Relaxed surfaces of Ba3GeO (Pnma)

Miller indices refer to the conventional cell with roughly a = 7.7 Å, b = 10.8 Å, c = 7.6 Å. A slab's termination, or an adsorbate's site, needn't be the most stable one. Unless it was free, the lattice is the bulk crystal's, which may come from another functional.

A (100) slab (36 Ba, 12 Ge and 12 O atoms), relaxed in r2SCAN+rVV10 with the first 24 atoms held:
60
Lattice="7.5114 0 0 0 10.7049 0 0 0 38.0403" pbc="T T F"
Ba 5.887 5.759 14.98
Ba 5.887 10.299 14.98
Ba 2.132 0.406 15.48
Ba 2.132 4.946 15.48
Ge 3.83 8.029 16.902
Ba 6.963 2.676 17.013
O 0 0 17.125
O 0 5.352 17.125
Ba 0.548 8.029 17.237
Ge 3.682 2.676 17.348
Ba 5.38 5.759 18.77
Ba 5.38 10.299 18.77
Ba 1.624 0.406 19.27
Ba 1.624 4.946 19.27
Ge 7.437 8.029 20.692
Ba 4.304 2.676 20.803
O 3.756 0 20.915
O 3.756 5.352 20.915
Ba 3.207 8.029 21.027
Ge 0.074 2.676 21.138
Ba 5.887 5.759 22.56
Ba 5.887 10.299 22.56
Ba 2.132 0.406 23.06
Ba 2.132 4.946 23.06
Ba 2.357 0.083 8.17
Ba 2.357 5.269 8.17
Ba 7.043 2.676 9.329
O 0.259 0.109 9.571
O 0.259 5.244 9.571
Ba 0.109 8.029 9.655
Ge 3.444 8.029 9.76
Ge 3.609 2.676 9.866
Ba 5.364 5.612 11.093
Ba 5.364 10.445 11.093
Ba 1.581 0.352 11.798
Ba 1.581 5.001 11.798
Ge 7.368 8.029 13.045
O 3.813 0.01 13.325
Ba 4.283 2.676 13.26
O 3.813 5.342 13.325
Ba 3.273 8.029 13.322
Ge 0.028 2.676 13.597
Ge 3.783 8.029 24.444
Ba 7.028 2.676 24.718
O 0.058 5.362 24.715
O 0.058 10.695 24.715
Ba 0.527 8.029 24.78
Ge 3.613 2.676 24.995
Ba 5.337 5.704 26.242
Ba 5.337 10.353 26.242
Ba 1.608 0.259 26.947
Ba 1.608 5.093 26.947
Ge 7.365 8.029 28.174
Ge 7.2 2.676 28.28
Ba 3.865 2.676 28.385
O 4.014 5.461 28.469
O 4.014 10.596 28.469
Ba 3.287 8.029 28.712
Ba 6.113 5.436 29.87
Ba 6.113 10.622 29.87
